Relaxed surfaces of LaLi3C3N6 (R3c)

Miller indices refer to the conventional cell with roughly a = 6.2 Å, c = 31.8 Å. A slab's termination, or an adsorbate's site, needn't be the most stable one. Unless it was free, the lattice is the bulk crystal's, which may come from another functional.

A (01-12) slab (18 C, 6 La, 18 Li and 36 N atoms), relaxed in r2SCAN with the first 26 atoms held:
78
Lattice="6.1593 0 0 0 11.1989 0 0 0 29.9663" pbc="T T F"
N 4.141 5.16 12.924
Li 0 5.393 12.878
N 5.098 10.759 12.924
Li 3.08 10.993 12.878
C 5.23 0.745 13.258
C 4.009 6.345 13.258
N 5.324 1.923 13.569
N 3.915 7.522 13.569
Li 3.08 3.887 14.249
Li 0 9.486 14.249
N 1.111 4.661 14.414
N 1.969 10.26 14.414
C 1.954 0.182 14.941
C 1.125 5.781 14.941
N 1.975 1.295 15.442
N 1.104 6.895 15.442
La 0 2.769 15.749
La 3.08 8.369 15.749
N 3.987 4.077 16.157
N 5.252 9.677 16.157
C 4.104 5.27 16.468
C 5.134 10.869 16.468
N 5.019 0.836 16.813
N 4.22 6.436 16.813
Li 3.08 1.168 17.088
Li 0 6.767 17.088
Li 0.505 0.837 8.107
Li 2.575 6.437 8.107
C 1.68 3.479 8.434
C 1.4 9.078 8.434
N 1.814 2.273 8.515
N 1.639 4.72 8.503
N 1.265 7.873 8.515
N 1.441 10.32 8.503
Li 2.827 0.542 9.194
Li 0.253 6.142 9.194
N 5.008 0.754 9.364
N 4.231 6.353 9.364
C 4.978 1.87 9.885
C 4.261 7.469 9.885
N 4.944 2.972 10.417
N 4.295 8.571 10.417
La 3.024 4.475 10.609
La 0.056 10.074 10.609
N 2.025 0.447 11.353
N 1.055 6.046 11.353
C 1.983 1.621 11.717
C 1.097 7.221 11.717
Li 6.083 2.866 11.981
Li 3.156 8.466 11.981
N 1.922 2.79 12.097
N 1.157 8.389 12.097
Li 3.198 3.697 17.941
Li 6.041 9.296 17.941
N 1.176 3.505 18.154
N 1.904 9.105 18.154
C 1.014 4.686 18.422
C 2.066 10.286 18.422
N 2.211 0.287 18.678
N 0.868 5.886 18.678
Li 0.117 2.188 19.296
Li 2.963 7.788 19.296
N 4.294 2.974 19.611
N 4.945 8.573 19.611
C 4.216 4.06 20.19
C 5.023 9.659 20.19
La 3.147 0.993 20.687
N 4.127 5.149 20.738
La 6.092 6.592 20.687
N 5.112 10.749 20.738
N 1 2.146 21.367
N 2.08 7.745 21.367
C 1.047 3.374 21.558
C 2.033 8.973 21.558
N 1.1 4.582 21.719
N 1.98 10.181 21.719
Li 0.422 0.227 21.795
Li 2.658 5.826 21.795

A (11-20) slab (24 C, 8 La, 24 Li and 48 N atoms), relaxed in r2SCAN with the first 36 atoms held:
104
Lattice="10.6682 0 0 3.5561 10.6193 0 0 0 27.1598" pbc="T T F"
N 10.689 3.807 11.205
Li 8.89 0.575 12.04
Li 5.334 1.569 12.04
Li 1.778 4.208 12.04
La 8.89 5.302 12.04
Li 5.334 5.885 12.04
Li 12.446 6.879 12.04
Li 8.89 9.518 12.04
La 5.334 10.612 12.04
N 3.585 6.672 12.948
N 7.133 9.116 12.875
C 7.054 7.901 12.97
N 6.995 6.672 13.101
C 3.669 7.901 13.065
N 10.492 9.116 13.144
N 10.757 6.672 13.151
C 10.613 7.901 13.165
N 3.712 9.116 13.181
N 8.979 1.362 14.009
C 8.835 2.592 13.994
N 1.934 3.807 13.979
N 8.714 3.807 14.016
N 5.217 1.362 14.059
C 1.891 2.592 14.095
N 1.807 1.362 14.212
C 5.276 2.592 14.19
N 5.355 3.807 14.285
Li 3.556 0.575 15.12
Li 10.668 1.569 15.12
Li 7.112 4.208 15.12
La 3.556 5.302 15.12
Li 10.668 5.885 15.12
Li 7.112 6.879 15.12
Li 3.556 9.518 15.12
La 10.668 10.612 15.12
N 12.467 9.116 15.955
N 1.728 4.06 7.918
C 1.813 2.828 8.072
N 9.146 0.675 8.346
N 1.904 1.635 8.275
N 5.499 1.914 8.344
C 9.185 1.928 8.337
C 5.646 3.132 8.366
N 9.23 3.131 8.375
N 5.784 4.361 8.425
Li 13.472 9.537 8.51
N 11.887 8.493 8.812
Li 3.664 1.228 8.919
Li 10.71 4.327 9.004
La 3.416 5.23 9.018
Li 6.496 6.199 9.038
La 10.477 10.547 9.006
Li 7.782 4.163 9.096
Li 0.434 0.793 9.234
C 12.016 7.479 9.485
N 8.331 6.435 9.799
C 4.725 8.272 9.841
N 4.464 9.468 9.82
N 4.968 7.062 9.854
C 8.64 7.632 9.909
N 12.195 6.45 10.14
N 8.94 8.814 10.055
N 3.641 1.422 11.035
C 3.544 2.65 11.017
N 7.372 3.592 11.036
N 3.469 3.871 11.013
N 7.12 1.147 11.14
C 7.27 2.384 11.073
N 10.576 1.361 11.177
C 10.618 2.585 11.196
N 8.898 6.457 16.02
N 12.354 6.671 15.982
C 12.396 7.895 15.964
N 5.419 6.732 16.125
C 9.048 7.694 16.086
C 5.322 7.96 16.143
N 9.15 8.901 16.124
N 5.247 9.181 16.147
N 10.417 1.141 17.02
N 7.162 3.504 17.105
N 3.19 1.752 17.306
C 6.862 2.322 17.251
C 2.947 2.962 17.319
N 2.686 4.159 17.34
N 6.553 1.126 17.361
C 10.238 2.169 17.675
Li 2.212 6.103 17.926
Li 4.718 0.89 18.122
Li 9.56 9.472 18.064
La 5.194 10.54 18.142
La 8.699 5.237 18.154
Li 5.443 6.538 18.241
Li 12.488 9.637 18.156
N 10.109 3.183 18.347
Li 11.694 4.227 18.65
N 7.562 9.671 18.734
N 10.924 5.985 18.814
N 7.277 7.224 18.816
C 10.963 7.238 18.823
C 7.424 8.442 18.794
N 11.008 8.44 18.785
N 3.682 6.944 18.885
C 3.591 8.137 19.088
N 3.506 9.369 19.242

A (02-21) slab (24 C, 8 La, 24 Li and 48 N atoms), relaxed in r2SCAN with the first 39 atoms held:
104
Lattice="6.1593 0 0 -3.0797 21.313 0 0 0 26.0483" pbc="T T F"
C 1.954 12.864 11.061
La 0 15.569 11.232
N 1.975 14.064 11.283
N -2.172 16.936 11.318
C -2.055 18.169 11.336
N -1.939 19.383 11.395
Li 0 19.771 11.584
Li 3.08 1.119 11.807
N 5.098 0.902 11.906
C 5.23 2.133 11.95
N 5.324 3.35 11.973
N 1.111 6.211 12.144
Li 3.08 5.419 12.167
C 1.125 7.424 12.39
N 1.104 8.625 12.612
La 3.08 10.13 12.561
N -0.908 11.497 12.646
C -1.025 12.729 12.665
N -1.14 13.944 12.724
Li 3.08 14.331 12.913
Li 3.08 16.992 13.136
N 1.061 16.776 13.235
C 0.929 18.006 13.279
N 0.835 19.224 13.301
N 1.969 0.771 13.473
Li 3.08 21.293 13.496
C 1.954 1.985 13.719
N 1.975 3.186 13.941
La 0 4.69 13.89
N 3.987 6.057 13.975
C 4.104 7.29 13.994
N 4.22 8.504 14.053
Li 0 8.892 14.242
Li 0 11.552 14.464
N 2.019 11.336 14.564
C 2.15 12.567 14.608
N 2.245 13.784 14.63
Li 0 15.853 14.824
N -1.969 16.645 14.802
N 1.872 6.396 7.6
C 0.791 6.635 8.083
N -1.858 17.585 8.129
C -1.72 18.79 8.116
N -1.6 20.03 8.134
Li -0.411 16.301 8.222
N 4.628 0.991 8.358
Li 0.187 20.823 8.416
C 4.85 2.18 8.453
N 5.103 3.39 8.583
N -0.315 6.892 8.611
La 3.702 5.286 8.694
Li -0.975 8.722 8.696
C -0.977 13.335 9.228
N -0.808 14.556 9.154
N -1.132 12.124 9.341
Li 3.137 16.611 9.388
N 1.085 17.11 9.548
Li 3.434 11.105 9.568
C 1.097 18.333 9.688
N 1.114 19.552 9.848
La -2.975 21.034 9.77
N 2.256 3.951 10.131
C 2.142 2.721 10.182
Li 0.164 3.567 10.17
N 1.899 1.524 10.265
N 3.949 9.139 10.258
C 3.918 7.935 10.548
Li -0.147 6.613 10.598
N 3.95 6.739 10.813
Li -0.032 11.315 10.756
N 1.982 11.636 10.871
N 5.138 0.881 15.111
C -1.922 17.839 15.144
La 0.02 20.575 15.178
C 5.141 2.067 15.409
N -1.899 19.008 15.481
Li 2.957 2.733 15.78
N 5.057 3.248 15.792
Li 3.01 5.934 15.754
N 0.936 5.877 15.952
C 0.873 7.102 15.985
N 0.841 8.329 15.998
N -1.018 11.462 16.262
La 3.026 15.151 16.388
C -1.032 12.668 16.542
Li 3.255 10.434 16.566
N 0.916 16.493 16.699
C 1.093 17.727 16.699
N 1.288 18.927 16.691
N -1.057 13.859 16.797
Li 3.077 19.85 16.846
Li 5.433 4.988 16.941
N 2.803 1.085 16.988
N 4.148 6.421 17.283
C 1.67 0.707 17.367
Li 4.867 1.018 17.388
C 4.106 7.617 17.488
N 0.57 0.289 17.663
N 4.084 8.847 17.699
La 0.101 9.805 17.661
Li 0.298 14.909 17.758
N 1.911 11.385 17.944
C 1.905 12.61 18.033
N 1.895 13.834 18.107

A (10-10) slab (36 C, 12 La, 36 Li and 72 N atoms), relaxed in r2SCAN with the first 52 atoms held:
156
Lattice="6.1593 0 0 0 31.858 0 0 0 24.862" pbc="T T F"
N 4.191 6.672 11.443
C 2.055 13.211 11.418
N 1.939 14.426 11.376
N 1.969 22.601 11.443
C 4.104 29.14 11.418
N 4.22 30.355 11.376
Li 0 1.569 11.532
N 2.245 3.807 11.511
Li 0 5.885 11.532
La 0 10.612 11.532
N 2.172 11.981 11.503
Li 0 14.828 11.532
Li 0 17.498 11.532
N 3.915 19.736 11.511
Li 0 21.814 11.532
La 0 26.541 11.532
N 3.987 27.91 11.503
Li 0 30.757 11.532
N 2.019 1.362 11.649
C 2.15 2.592 11.59
C 4.205 7.901 11.587
N 4.141 17.291 11.649
C 4.009 18.521 11.59
C 1.954 23.83 11.587
N 4.184 9.116 11.708
N 1.975 25.045 11.708
N 5.048 1.362 13.221
C 1.025 7.901 13.196
N 1.14 9.116 13.154
N 1.111 17.291 13.221
C 5.134 23.83 13.196
N 5.019 25.045 13.154
Li 3.08 0.575 13.31
La 3.08 5.302 13.31
N 0.908 6.672 13.281
Li 3.08 9.518 13.31
Li 3.08 12.188 13.31
N 5.324 14.426 13.289
Li 3.08 16.504 13.31
La 3.08 21.231 13.31
N 5.252 22.601 13.281
Li 3.08 25.447 13.31
Li 3.08 28.117 13.31
N 0.835 30.355 13.289
C 5.034 2.592 13.365
N 5.098 11.981 13.427
C 5.23 13.211 13.368
C 1.125 18.521 13.365
N 1.061 27.91 13.427
C 0.929 29.14 13.368
N 5.055 3.807 13.486
N 1.104 19.736 13.486
N 5.399 9.73 7.657
N 0.761 25.659 7.657
C 4.985 8.609 7.841
C 1.174 24.538 7.841
N 1.474 3.729 8.042
N 4.595 7.436 8.039
Li 5.608 11.617 8.05
N 4.686 19.658 8.042
N 1.565 23.365 8.039
Li 0.551 27.546 8.05
N 1.606 1.277 8.146
C 1.541 2.492 8.083
La 5.944 5.419 8.115
Li 1.164 10.048 8.107
N 4.553 17.206 8.146
C 4.619 18.421 8.083
La 0.215 21.348 8.115
Li 4.995 25.977 8.107
C 1.594 13.221 8.235
N 1.69 14.447 8.212
C 4.565 29.15 8.235
N 4.469 30.376 8.212
N 1.495 11.989 8.278
N 4.665 27.918 8.278
Li 6.151 15.86 8.548
Li 0.008 31.789 8.548
N 4.599 3.926 9.31
N 1.56 19.855 9.31
C 4.864 2.742 9.539
C 1.295 18.671 9.539
Li 2.612 4.376 9.647
Li 3.353 7.245 9.59
Li 3.547 20.305 9.647
Li 2.806 23.174 9.59
Li 2.932 11.48 9.722
La 3.047 15.92 9.656
Li 3.227 27.409 9.722
La 3.113 31.849 9.656
N 5.104 1.566 9.782
N 1.202 6.518 9.763
C 1.191 7.77 9.805
N 1.285 8.98 9.834
N 4.849 12.123 9.842
C 4.986 13.344 9.839
N 5.127 14.563 9.838
N 1.055 17.495 9.782
N 4.957 22.447 9.763
C 4.969 23.699 9.805
N 4.875 24.909 9.834
N 1.31 28.052 9.842
C 1.173 29.273 9.839
N 1.032 30.492 9.838
N 2.116 1.557 14.819
N 4.043 17.486 14.819
C 2.124 2.763 15.008
N 1.952 12.132 15.039
C 4.035 18.692 15.008
N 4.208 28.061 15.039
La 0.038 0.081 15.115
Li 6.117 6.71 15.123
N 3.922 9.113 15.106
La 6.121 16.01 15.115
Li 0.042 22.639 15.123
N 2.238 25.042 15.106
N 4.031 6.661 15.221
C 3.958 7.888 15.18
Li 6.11 11.519 15.17
C 1.963 13.36 15.246
N 2.129 22.59 15.221
C 2.201 23.817 15.18
Li 0.049 27.448 15.17
C 4.196 29.289 15.246
Li 6.103 3.634 15.346
N 2.053 3.972 15.281
Li 0.057 19.563 15.346
N 4.106 19.901 15.281
N 1.973 14.559 15.435
N 4.186 30.488 15.435
Li 2.497 5.695 16.375
Li 3.663 21.624 16.375
N 5.918 2.114 16.661
N 1.081 6.958 16.671
La 3.091 10.695 16.681
N 4.999 12.263 16.731
Li 3.088 15.609 16.731
N 0.241 18.043 16.661
N 5.078 22.887 16.671
La 3.069 26.624 16.681
N 1.16 28.192 16.731
Li 3.071 31.538 16.731
C 4.936 13.492 16.761
N 4.866 14.717 16.777
C 1.224 29.421 16.761
N 1.294 30.646 16.777
C 1.245 8.111 17.028
C 4.915 24.04 17.028
C 4.775 1.817 17.087
C 1.384 17.746 17.087
Li 1.774 2.105 17.177
Li 4.385 18.034 17.177
N 3.669 1.473 17.437
N 1.424 9.287 17.374
N 2.49 17.402 17.437
N 4.735 25.216 17.374
